Relaxed structures: Ia-3 Ho2O3(100) on P21/m Zn3Mo2O9(001)

1 cell of Ho2O3(100) on 2 of Zn3Mo2O9(001), with [001] along [1-10]; the film is strained by +4.0% and −4.5% in the plane and +0.2% along its normal. The learned potential PET-MAD placed the film on the substrate, for up to three pairs of terminations. DFT then relaxed up to 6 Å on each side of the interface, with the rest of the substrate held and the rest of the film rigid, and the same atoms of each slab alone.

The strained slab of Ia-3 Ho2O3(100) alone (64 Ho and 96 O atoms), relaxed in r2SCAN+rVV10:
160
Lattice="7.0909 7.7214 0 -7.0909 7.7214 0 0 0 38.4" pbc="T T F"
O 5.255 7.841 7.636
O 0.007 5.745 7.651
Ho 0.254 4.04 8.796
Ho 3.556 8.068 8.777
Ho -0.335 7.257 9.054
Ho 6.731 7.59 9.082
O -0.437 2.118 9.753
O 1.785 7.282 9.827
O -0.187 13.242 9.83
O 2 3.834 9.995
O -2.332 7.411 10.014
O 3.293 9.805 9.958
O -0.231 9.274 10.191
O -0.348 5.436 10.357
O 4.942 7.494 10.394
O -5.646 7.731 10.488
Ho -2.083 9.236 11.22
Ho 1.314 2.031 11.26
Ho 1.641 5.623 11.33
Ho 1.617 9.242 11.267
Ho 5.028 9.594 11.302
Ho -1.776 13.159 11.267
Ho 1.4 13.465 11.265
Ho -2.103 5.95 11.544
O -1.95 3.86 12.343
O 1.362 11.29 12.287
O -3.965 9.417 12.439
O 3.514 5.734 12.461
O -1.816 11.236 12.469
O -0.326 1.475 12.688
O 1.175 7.439 12.662
O -1.725 7.708 12.725
O -0.233 13.699 12.668
O 1.331 3.888 12.776
O -3.967 5.877 12.758
O 3.399 9.278 12.858
Ho 3.238 11.41 13.544
Ho 3.319 3.697 13.609
Ho -0.461 3.422 13.947
Ho 3.063 7.325 13.927
Ho -0.093 11.678 13.898
Ho -3.654 7.86 13.954
Ho 6.796 7.6 14.242
Ho -0.25 7.569 14.351
O -0.126 5.397 15.012
O -0.453 9.745 15.012
O -2.372 3.587 15.204
O 3.228 5.309 15.211
O -5.39 7.4 15.157
O 4.814 7.743 15.154
O -3.806 9.833 15.211
O 1.795 11.555 15.204
O -0.128 1.849 15.472
O -0.449 13.293 15.472
O -2.176 7.418 15.585
O 1.598 7.725 15.585
Ho -1.867 5.353 16.514
Ho 1.289 9.788 16.514
Ho 1.484 5.641 16.569
Ho 4.835 5.928 16.623
Ho -5.413 9.216 16.625
Ho -2.062 9.501 16.569
Ho 5.029 9.501 16.57
Ho 1.486 13.362 16.569
O 1.372 3.557 17.553
O -1.948 11.585 17.553
O -3.673 5.71 17.667
O 3.095 9.432 17.667
O -0.26 5.973 17.927
O -5.916 7.449 17.935
O 5.34 7.693 17.935
O -0.318 9.17 17.927
O -1.844 3.538 17.982
O 1.268 11.603 17.984
O 3.093 5.885 18.126
O -3.671 9.259 18.127
Ho 3.257 3.712 18.816
Ho 3.258 11.432 18.907
Ho -0.089 3.989 19.204
Ho -4.031 7.294 19.196
Ho 3.454 7.851 19.197
Ho -0.488 11.152 19.204
Ho -0.288 7.57 19.495
Ho 6.803 7.57 19.585
O -0.453 2.024 20.275
O -0.126 13.118 20.275
O 1.701 7.4 20.42
O -2.277 7.743 20.417
O 1.795 3.834 20.468
O -3.863 5.309 20.474
O 3.285 9.833 20.474
O -2.372 11.309 20.467
O -0.449 5.571 20.735
O -0.128 9.571 20.735
O 4.915 7.418 20.849
O -5.493 7.725 20.848
Ho 1.289 2.067 21.777
Ho 1.486 5.641 21.832
Ho -2.061 9.501 21.833
Ho 5.029 9.501 21.832
Ho -1.867 13.075 21.777
Ho 1.484 13.362 21.832
Ho -2.256 5.928 21.886
Ho 1.678 9.216 21.888
O -1.948 3.864 22.817
O 1.372 11.279 22.816
O 3.418 5.71 22.93
O -3.995 9.432 22.93
O -0.318 1.449 23.19
O 1.268 3.882 23.248
O 1.174 7.449 23.198
O -1.751 7.693 23.198
O -1.844 11.26 23.246
O -0.26 13.694 23.19
O -3.998 5.885 23.389
O 3.42 9.259 23.39
Ho 3.257 11.433 24.079
Ho 3.258 3.711 24.17
Ho -0.461 3.429 24.476
Ho 3.077 7.332 24.529
Ho -3.672 7.865 24.472
Ho -0.088 11.669 24.496
Ho 6.75 7.582 24.808
Ho -0.27 7.599 24.871
O -0.433 9.729 25.599
O -2.383 3.583 25.727
O -0.145 5.408 25.688
O -5.445 7.385 25.685
O 3.214 5.315 25.772
O -3.797 9.817 25.751
O 1.802 11.562 25.785
O -0.143 1.875 25.994
O 4.795 7.78 25.975
O -0.543 13.266 25.98
O -2.174 7.419 26.097
O 1.613 7.717 26.148
Ho -2.011 5.35 26.935
Ho 1.335 13.372 27.137
Ho 1.565 5.554 27.189
Ho 4.761 5.855 27.207
Ho -5.438 9.262 27.204
Ho -2.059 9.415 27.163
Ho 1.371 9.75 27.2
Ho 5.077 9.762 27.252
O 1.507 3.567 28.014
O -3.769 5.848 28.141
O -1.975 11.521 28.102
O 3.228 9.706 28.308
O -1.764 3.872 28.469
O -6.158 7.451 28.493
O -0.319 9.182 28.526
O 3.152 5.796 28.645
O -3.702 9.164 28.74
O 1.198 11.7 28.667
Ho 3.307 3.716 29.424
Ho 3.328 11.732 29.456
Ho -4.397 7.248 29.713
Ho -0.584 10.929 29.728
O -4.152 5.531 30.875
O -2.295 11.151 30.889

The interface (64 Ho, 24 Mo, 204 O and 36 Zn atoms), relaxed in r2SCAN+rVV10:
328
Lattice="7.0909 7.7214 0 -7.0909 7.7214 0 0 0 60.48" pbc="T T F"
O 1.774 5.267 7.484
O -1.781 9.526 7.546
O 5.31 9.526 7.546
O 1.774 12.989 7.484
O -1.771 4.227 8.988
O -1.771 11.948 8.988
Mo -1.774 2.444 9.103
Mo 1.773 5.644 9.122
Mo -1.774 10.166 9.103
Mo 1.773 13.365 9.122
O -3.783 6.542 9.529
O 0.24 6.542 9.528
O 3.308 6.542 9.529
O 0.24 14.264 9.528
Zn -1.774 5.953 9.698
Zn 5.317 5.953 9.698
O -0.256 1.854 9.919
O -3.289 9.577 9.926
O -0.256 9.576 9.919
O 3.802 9.577 9.926
O 1.773 4.128 10.06
O 1.773 11.849 10.06
Zn 1.772 2.271 10.164
Zn 1.772 9.992 10.164
Zn -0.015 0.112 11.229
Zn -3.535 7.827 11.23
Zn -0.015 7.834 11.229
Zn 3.556 7.827 11.23
O -1.773 7.033 11.294
O 5.318 7.033 11.294
O -5.317 8.544 11.423
O 1.773 8.544 11.423
O -1.775 3.938 12.491
O -1.775 11.659 12.491
O -3.89 6.163 12.797
O 0.345 6.164 12.799
O 3.201 6.163 12.797
O 0.345 13.886 12.799
Zn -1.774 5.869 12.858
Zn 5.317 5.869 12.858
O -0.343 1.477 12.979
O -3.202 9.194 12.984
O -0.343 9.199 12.979
O 3.889 9.194 12.984
Zn -5.318 9.476 13.124
Zn 1.773 9.476 13.124
O 1.773 3.695 13.257
O 1.773 11.416 13.257
Mo -1.773 2.427 13.414
Mo -1.773 10.148 13.414
Mo 1.773 5.429 13.55
Mo 1.773 13.15 13.55
O -1.773 5.999 14.784
O 5.318 5.999 14.784
O -5.318 8.886 14.94
O 1.773 8.886 14.94
O -1.773 2.796 15.132
O -1.773 10.517 15.132
O 1.773 5.683 15.288
O 1.773 13.404 15.288
Mo -1.773 6.253 16.521
Mo 5.318 6.253 16.521
Mo -5.318 9.255 16.658
Mo 1.773 9.255 16.658
O -1.773 7.987 16.815
O 5.318 7.987 16.815
Zn -1.773 2.194 16.989
Zn -1.773 9.915 16.989
O 0.34 2.492 17.099
O -3.886 10.214 17.099
O 0.34 10.214 17.099
O 3.205 10.214 17.099
Zn -5.318 5.821 17.224
Zn 1.773 5.821 17.224
O -3.205 5.502 17.264
O -0.341 5.502 17.264
O 3.886 5.502 17.264
O -0.341 13.223 17.264
O -5.318 7.744 17.567
O 1.773 7.744 17.567
O -1.773 3.13 18.699
Zn -3.545 3.894 18.745
Zn 0 3.894 18.745
Zn 3.545 3.894 18.745
O -1.773 10.852 18.699
Zn 0 11.615 18.745
O 1.773 4.658 18.791
O 1.773 12.379 18.791
O -1.773 7.765 19.923
O 5.318 7.765 19.923
O 0.341 2.286 20.227
O -3.886 10.008 20.227
O 0.341 10.008 20.227
O 3.205 10.008 20.227
Zn -1.773 1.967 20.266
Zn -1.773 9.688 20.266
O -3.205 5.296 20.392
O -0.34 5.296 20.392
O 3.886 5.296 20.392
O -0.34 13.017 20.392
Zn 1.773 5.594 20.501
Zn 1.773 13.316 20.501
O -5.318 7.522 20.675
O 1.773 7.522 20.675
Mo -1.773 6.254 20.832
Mo 5.318 6.254 20.832
Mo -5.318 9.256 20.969
Mo 1.773 9.256 20.969
O -1.773 2.105 22.202
O -1.773 9.826 22.202
O 1.773 4.992 22.359
O 1.773 12.713 22.359
O -1.773 6.623 22.55
O 5.318 6.623 22.55
O -5.318 9.51 22.706
O 1.773 9.51 22.706
Mo -1.773 2.359 23.94
Mo -1.773 10.081 23.94
Mo 1.773 5.361 24.077
Mo 1.773 13.082 24.077
O -1.746 4.079 24.287
O -1.774 11.802 24.317
Zn -1.808 6.01 24.404
Zn 5.373 6.025 24.384
O 0.341 6.34 24.438
O -3.875 6.366 24.366
O -0.308 1.579 24.545
O 3.223 6.32 24.46
O 0.328 14.03 24.486
Zn 1.802 1.978 24.628
Zn 1.806 9.602 24.642
O -3.201 9.332 24.673
O -0.355 9.313 24.704
O 3.934 9.285 24.744
O 1.804 11.529 24.92
O 1.773 3.878 25.039
Zn -0.129 0.228 26.124
O -1.851 6.909 26.128
Zn -3.674 7.618 26.116
Zn 3.575 7.602 26.117
Zn -0.066 7.705 26.097
O 5.384 6.844 26.181
O 1.788 8.36 26.16
O -5.393 8.601 26.212
O -4.951 6.017 26.808
O 0.408 5.684 27.148
O 3.333 5.625 27.232
O -0.846 1.789 27.291
Zn -1.832 13.073 27.552
O -2.427 4.158 27.745
Zn -1.576 5.921 27.822
Zn 1.664 9.389 27.83
O -3.242 8.725 27.948
O -0.226 8.882 28.014
Zn -5.287 9.205 28.032
O 1.377 11.258 28.034
Mo 1.82 5.23 28.102
O 3.552 9.141 28.203
O -1.875 11.188 28.161
Mo 1.417 12.998 28.221
Mo -2.09 2.501 28.307
O -0.249 13.642 28.54
O 1.699 3.529 28.635
Mo -1.805 9.491 28.708
O -1.376 6.817 29.429
O 1.821 6.275 29.476
O -4.767 5.761 29.619
O -6.053 8.65 29.579
O -1.462 2.608 29.925
O -2.015 9.462 30.429
Ho 0.78 2.81 30.773
Ho -3.041 6.6 30.862
Ho 0.346 14.831 30.982
Ho 0.327 6.953 31.081
O 0.153 4.735 31.715
O 0.484 9.031 31.724
O 5.391 7.052 31.862
O 2.497 3.022 32.018
O -3.219 4.826 31.973
O -4.726 7.266 31.964
O 0.226 1.291 32.231
O 0.386 12.956 32.169
O -1.493 7.069 32.36
O 1.978 6.838 32.521
Ho -1.239 9.174 33.066
Ho -1.495 13.027 33.167
Ho 1.894 4.798 33.251
Ho -1.471 4.97 33.266
Ho -4.878 5.318 33.3
Ho 1.949 8.845 33.268
Ho -4.933 8.963 33.342
Ho 5.523 8.588 33.363
O -1.352 2.941 34.257
O 1.948 10.979 34.261
O 3.725 5.149 34.388
O -2.987 8.842 34.366
O -1.228 11.053 34.381
O 5.95 6.887 34.626
O 0.281 8.608 34.588
O 0.247 5.353 34.658
O -5.326 7.12 34.663
O 3.711 8.673 34.689
O 1.921 2.974 34.78
O -3.093 5.268 34.844
Ho 3.834 10.847 35.494
Ho -3.167 10.865 35.554
Ho 0.469 10.597 35.839
Ho 0.109 3.415 35.902
Ho 4.025 6.715 35.892
Ho -3.434 7.255 35.87
Ho 0.278 6.974 36.173
Ho 0.324 14.722 36.296
O 0.455 1.445 36.955
O 0.129 12.539 36.955
O -1.791 3.254 37.147
O -1.696 6.82 37.097
O 2.282 7.163 37.1
O 2.376 10.73 37.147
O 3.866 4.73 37.154
O -3.282 9.254 37.154
O 0.453 4.992 37.415
O 0.132 8.992 37.414
O -4.912 6.838 37.528
O 5.497 7.146 37.529
Ho -1.286 1.489 38.457
Ho -1.48 5.063 38.513
Ho -5.026 8.922 38.512
Ho 2.067 8.922 38.512
Ho 1.87 12.496 38.457
Ho -1.481 12.784 38.512
Ho 2.259 5.347 38.568
Ho -1.674 8.636 38.566
O 1.953 3.284 39.496
O -1.367 10.699 39.496
O -3.414 5.131 39.61
O 3.999 8.853 39.61
O 0.322 0.869 39.87
O -1.262 3.303 39.925
O -1.17 6.87 39.878
O 1.756 7.115 39.878
O 1.849 10.681 39.927
O 0.263 13.114 39.87
O 4.001 5.304 40.07
O -3.417 8.678 40.069
Ho -3.253 10.851 40.759
Ho 3.839 10.852 40.85
Ho 0.492 2.853 41.147
Ho -3.056 6.712 41.14
Ho 3.641 7.269 41.139
Ho 0.094 11.133 41.147
Ho 0.294 14.714 41.438
Ho 0.293 6.993 41.528
O 0.129 4.818 42.218
O 0.455 9.166 42.218
O 2.376 3.008 42.411
O -3.225 4.73 42.417
O 5.395 6.82 42.36
O -4.809 7.163 42.363
O 3.809 9.254 42.417
O -1.791 10.976 42.41
O 0.132 1.27 42.678
O 0.453 12.714 42.678
O 2.179 6.838 42.791
O -1.594 7.146 42.792
Ho 1.87 4.775 43.72
Ho -1.286 9.21 43.72
Ho -1.481 5.063 43.775
Ho -4.831 5.347 43.831
Ho 5.416 8.636 43.829
Ho -5.024 8.922 43.775
Ho 2.065 8.922 43.775
Ho -1.48 12.784 43.776
O -1.367 2.978 44.76
O 1.953 11.006 44.759
O 3.677 5.131 44.873
O -3.092 8.853 44.873
O 0.263 5.393 45.133
O 5.921 6.87 45.141
O -5.335 7.115 45.141
O 0.322 8.59 45.133
O 1.849 2.96 45.191
O -1.262 11.025 45.189
O -3.09 5.304 45.333
O 3.674 8.678 45.332
Ho 3.838 10.851 46.022
Ho -3.252 10.852 46.113
Ho 0.12 3.413 46.419
Ho 4 6.699 46.415
Ho 0.493 10.616 46.439
Ho -3.433 7.231 46.472
Ho 0.24 6.982 46.751
Ho 0.312 14.685 46.814
O 0.148 12.556 47.542
O 0.436 1.434 47.631
O 2.227 7.178 47.628
O -1.802 3.258 47.67
O 3.875 4.746 47.694
O -3.296 9.248 47.715
O 2.383 10.723 47.728
O 0.439 4.967 47.937
O -1.715 6.783 47.918
O 0.038 9.018 47.923
O 5.498 7.144 48.04
O -4.896 6.846 48.091
Ho 5.661 9.213 48.878
Ho 2.235 5.301 49.147
Ho 1.916 8.912 49.08
Ho -4.945 9.009 49.132
Ho 1.952 12.534 49.143
Ho -1.478 12.87 49.106
Ho -1.433 4.801 49.195
Ho -1.748 8.708 49.15
O 2.088 3.275 49.957
O -1.394 10.763 50.044
O 3.903 8.715 50.084
O -3.282 4.857 50.251
O -1.183 2.97 50.412
O 1.514 7.112 50.436
O 0.262 13.102 50.469
O -3.358 8.767 50.588
O 1.78 10.585 50.61
O 3.97 5.399 50.683
Ho 3.909 10.553 51.399
Ho -3.203 10.847 51.367
Ho 3.275 7.315 51.656
Ho -0.003 11.355 51.671
O 3.52 9.032 52.819
O -1.714 11.133 52.832

The interface (64 Ho, 24 Mo, 204 O and 36 Zn atoms), relaxed in r2SCAN+rVV10:
328
Lattice="7.0909 7.7214 0 -7.0909 7.7214 0 0 0 60.48" pbc="T T F"
O -1.775 3.381 7.843
O -1.775 11.102 7.843
O 1.771 4.559 7.919
O 1.771 12.281 7.919
Zn -3.547 3.959 8
Zn -0.001 3.959 8.001
Zn 3.543 3.959 8
Zn -0.001 11.681 8.001
O -1.779 7.882 8.969
O 5.312 7.882 8.969
Zn -1.775 2.074 9.274
O 0.332 2.291 9.273
Zn -1.775 9.796 9.274
O -3.879 10.012 9.274
O 0.332 10.013 9.273
O 3.212 10.012 9.274
O -3.216 5.458 9.485
O -0.333 5.463 9.48
O 3.875 5.458 9.485
Zn 1.77 5.648 9.522
O -0.333 13.184 9.48
Zn 1.77 13.369 9.522
O -5.319 7.57 9.677
O 1.772 7.57 9.677
Mo -1.776 6.405 9.913
Mo 5.315 6.405 9.913
Mo -5.319 9.286 10.015
Mo 1.772 9.286 10.015
O -1.774 2.199 11.24
O -1.774 9.92 11.24
O 1.773 5.049 11.402
O 1.773 12.77 11.402
O -1.774 6.799 11.623
O 5.317 6.798 11.623
O -5.32 9.523 11.749
O 1.771 9.523 11.749
Mo -1.773 2.426 12.975
Mo -1.773 10.147 12.975
Mo 1.773 5.428 13.112
Mo 1.773 13.149 13.112
O -1.773 4.16 13.269
O -1.773 11.881 13.269
Zn -1.773 6.088 13.442
Zn 5.318 6.088 13.442
O -3.886 6.386 13.552
O 0.34 6.386 13.552
O 3.205 6.386 13.552
O 0.34 14.108 13.552
O -0.341 1.674 13.717
Zn 1.773 1.994 13.677
O -3.205 9.396 13.717
O -0.341 9.396 13.717
O 3.886 9.396 13.717
Zn 1.773 9.715 13.677
O 1.773 3.917 14.02
O 1.773 11.638 14.02
Zn 0 0.067 15.198
O -1.773 7.024 15.152
O 5.318 7.024 15.152
Zn -3.545 7.788 15.198
Zn 0 7.788 15.198
Zn 3.545 7.788 15.198
O -5.318 8.552 15.245
O 1.773 8.552 15.245
O -1.773 3.938 16.377
O -1.773 11.659 16.377
Zn -1.773 5.861 16.72
Zn 5.318 5.861 16.72
O -3.886 6.18 16.68
O 0.341 6.18 16.68
O 3.205 6.18 16.68
O 0.341 13.901 16.68
O -0.34 1.468 16.845
O -3.205 9.19 16.845
O -0.34 9.19 16.845
O 3.886 9.19 16.845
Zn -5.318 9.488 16.954
Zn 1.773 9.488 16.954
O 1.773 3.695 17.128
O 1.773 11.416 17.128
Mo -1.773 2.427 17.285
Mo -1.773 10.148 17.285
Mo 1.773 5.429 17.422
Mo 1.773 13.15 17.422
O -1.773 5.999 18.656
O 5.318 5.999 18.656
O -5.318 8.886 18.812
O 1.773 8.886 18.812
O -1.773 2.796 19.003
O -1.773 10.517 19.003
O 1.773 5.683 19.16
O 1.773 13.404 19.16
Mo -1.773 6.253 20.393
Mo 5.318 6.253 20.393
Mo -5.318 9.255 20.53
Mo 1.773 9.255 20.53
O -1.773 7.987 20.687
O 5.318 7.987 20.687
Zn -1.773 2.194 20.861
Zn -1.773 9.915 20.861
O 0.34 2.492 20.97
O -3.886 10.214 20.97
O 0.34 10.214 20.97
O 3.205 10.214 20.97
O -3.205 5.502 21.136
O -0.341 5.502 21.136
O 3.886 5.502 21.136
Zn -5.318 5.821 21.096
Zn 1.773 5.821 21.096
O -0.341 13.223 21.136
O -5.318 7.744 21.439
O 1.773 7.744 21.439
O -1.773 3.13 22.571
Zn -3.545 3.894 22.617
Zn 0 3.894 22.617
Zn 3.545 3.894 22.617
O -1.773 10.852 22.571
Zn 0 11.615 22.617
O 1.773 4.658 22.663
O 1.773 12.379 22.663
O -1.773 7.765 23.795
O 5.318 7.765 23.795
O 0.333 9.781 23.786
O 3.208 9.802 23.799
Zn -1.721 1.954 24.098
Zn -1.851 9.687 24.132
O 0.277 2.398 24.173
O -0.335 5.307 24.248
O 3.927 5.3 24.176
O -3.871 10.085 24.187
O -3.223 5.259 24.278
O -5.376 7.602 24.315
Zn 1.783 5.541 24.418
O -0.281 13.013 24.39
Zn 1.803 13.408 24.416
Mo 1.768 9.213 24.633
Mo -1.78 6.239 24.676
Mo 5.327 6.25 24.68
O 1.779 7.453 24.84
Mo -5.355 9.286 24.839
O -1.606 10.047 26.05
O 5.095 9.626 26.052
O 1.93 4.79 26.245
O 1.751 10.054 26.175
O -1.739 6.542 26.398
O 5.124 6.612 26.392
O -5.042 5.851 26.487
O -5.404 9.32 26.544
Mo 4.983 9.656 27.789
Mo -1.715 9.932 27.801
Mo 1.822 5.154 27.966
Zn -1.631 5.606 28.124
Zn 5.161 5.681 28.079
Zn 1.574 10.101 28.059
Mo 1.751 13.491 28.202
O -1.746 3.558 28.323
O 0.261 5.899 28.326
O -2.796 8.688 28.313
O -0.029 13.396 28.282
O 3.324 9.248 28.41
O 3.234 6.199 28.521
O -0.141 9.489 28.477
O -2.268 11.508 28.524
O 6.006 8.486 28.647
O 2.036 11.777 28.761
O 1.96 3.698 28.888
O -3.315 5.817 28.907
O -5.333 7.334 29.238
Zn 0.441 0.76 29.923
Ho -3.229 7.582 30.333
Ho 3.352 7.88 30.326
Ho -3.495 4.06 30.56
Ho -3.47 11.6 30.718
O 3.974 6.106 31.281
O -3.705 9.466 31.262
O -1.54 4.097 31.446
O 1.67 7.826 31.447
O -1.466 7.681 31.465
O 3.792 9.648 31.482
O 0.108 1.3 31.601
O 1.698 11.573 31.611
O -3.617 5.94 31.738
O -1.799 11.479 32.032
O 2.022 4.071 32.074
Ho -1.574 5.853 32.743
Ho -1.492 2.32 32.756
Ho 2.061 6.117 32.826
Ho -1.878 9.4 32.803
Ho 1.806 9.689 32.75
Ho 1.84 2.022 32.853
Ho -1.737 13.448 32.956
Ho 1.856 13.13 33.089
O -5.109 7.591 33.849
O 5.273 7.901 33.814
O -0.057 9.747 33.928
O 0.282 5.772 33.957
O -2.004 4.053 34.201
O 3.705 5.513 34.237
O 2.086 7.949 34.246
O -3.505 9.982 34.229
O -1.876 7.578 34.269
O 2.207 11.391 34.286
O -0.007 13.288 34.309
O 0.202 2.233 34.358
Ho -7.003 7.797 35.055
Ho 0.099 7.751 35.18
Ho -0.12 4.182 35.46
Ho 3.838 7.506 35.483
Ho -3.644 8.032 35.47
Ho 0.296 11.286 35.498
Ho -3.459 11.59 35.786
Ho -3.418 3.882 35.891
O -3.287 6.068 36.553
O 3.478 9.44 36.553
O 1.653 3.721 36.695
O 5.725 7.631 36.745
O -5.533 7.877 36.744
O -1.459 11.786 36.697
O 0.067 6.155 36.752
O 0.124 9.353 36.752
O 3.481 5.893 37.012
O -3.289 9.615 37.013
O -1.563 3.74 37.126
O 1.755 11.768 37.126
Ho -1.677 5.823 38.109
Ho -5.028 6.111 38.055
Ho 5.219 9.397 38.054
Ho -5.222 9.685 38.11
Ho 1.868 9.685 38.11
Ho -1.675 13.545 38.11
Ho 1.675 5.537 38.164
Ho -1.482 9.97 38.165
O 1.982 7.601 39.094
O -1.789 7.907 39.093
O -0.065 2.033 39.207
O 0.257 13.476 39.208
O 2.179 3.771 39.475
O -3.42 5.492 39.468
O 5.198 7.583 39.525
O -5.004 7.926 39.523
O 3.612 10.016 39.467
O -1.986 11.737 39.475
O -0.068 5.579 39.666
O 0.259 9.927 39.667
Ho -6.994 7.753 40.447
Ho 0.096 7.753 40.357
Ho 0.294 3.614 40.738
Ho -3.25 7.476 40.744
Ho 3.443 8.034 40.745
Ho -0.101 11.892 40.737
Ho -3.448 3.894 41.035
Ho -3.449 11.615 41.126
O 3.804 6.068 41.816
O -3.613 9.44 41.816
O 0.124 1.631 42.015
O -1.459 4.065 41.96
O -1.366 7.631 42.008
O 1.558 7.877 42.007
O 1.653 11.442 41.958
O 0.067 13.876 42.015
O -3.609 5.893 42.275
O 3.802 9.615 42.276
O 1.755 4.047 42.389
O -1.563 11.461 42.389
Ho 2.063 6.111 43.318
Ho -1.872 9.397 43.317
Ho -1.482 2.249 43.428
Ho -1.675 5.824 43.373
Ho -5.222 9.685 43.373
Ho 1.869 9.685 43.373
Ho 1.675 13.258 43.427
Ho -1.677 13.545 43.372
O -5.109 7.601 44.357
O 5.302 7.907 44.356
O 0.257 5.754 44.471
O -0.065 9.754 44.47
O -1.986 4.016 44.738
O 3.671 5.492 44.731
O -3.479 10.016 44.73
O 2.179 11.493 44.738
O -1.893 7.583 44.788
O 2.087 7.926 44.786
O 0.259 2.206 44.93
O -0.068 13.301 44.93
Ho -6.995 7.753 45.62
Ho 0.097 7.753 45.71
Ho -0.07 4.129 46.02
Ho 3.848 7.512 46.041
Ho -3.635 8.056 46.026
Ho 0.28 11.329 46.029
Ho -3.477 11.618 46.31
Ho -3.445 3.824 46.439
O -3.29 6.067 47.242
O 3.467 9.421 47.158
O -1.51 11.786 47.22
O 1.651 3.684 47.342
O 0.036 6.112 47.34
O 5.729 7.61 47.278
O -5.535 7.923 47.274
O 0.153 9.402 47.313
O 3.409 5.903 47.533
O -3.303 9.596 47.597
O 1.737 11.826 47.63
O -1.485 3.713 47.65
Ho -5.146 6.191 48.52
Ho -1.635 5.774 48.631
Ho 1.709 5.548 48.74
Ho 5.304 5.848 48.701
Ho -1.484 9.996 48.703
Ho 5.161 9.409 48.81
Ho -5.153 9.62 48.818
Ho 1.946 9.815 48.817
O 1.711 7.622 49.548
O -1.571 7.849 49.468
O 0.224 13.356 49.714
O 3.682 10.621 49.766
O -5.05 7.774 50.028
O -2.03 11.729 50.023
O -0.071 2.002 50.134
O 5.243 7.55 50.051
O 2.046 3.806 50.178
O -0.259 5.529 50.466
O 0.263 9.952 50.451
Ho 0.054 7.795 50.749
Ho 0.064 15.165 51.021
Ho 0.363 3.677 51.23
Ho -0.357 11.956 51.265
O -0.111 13.641 52.464
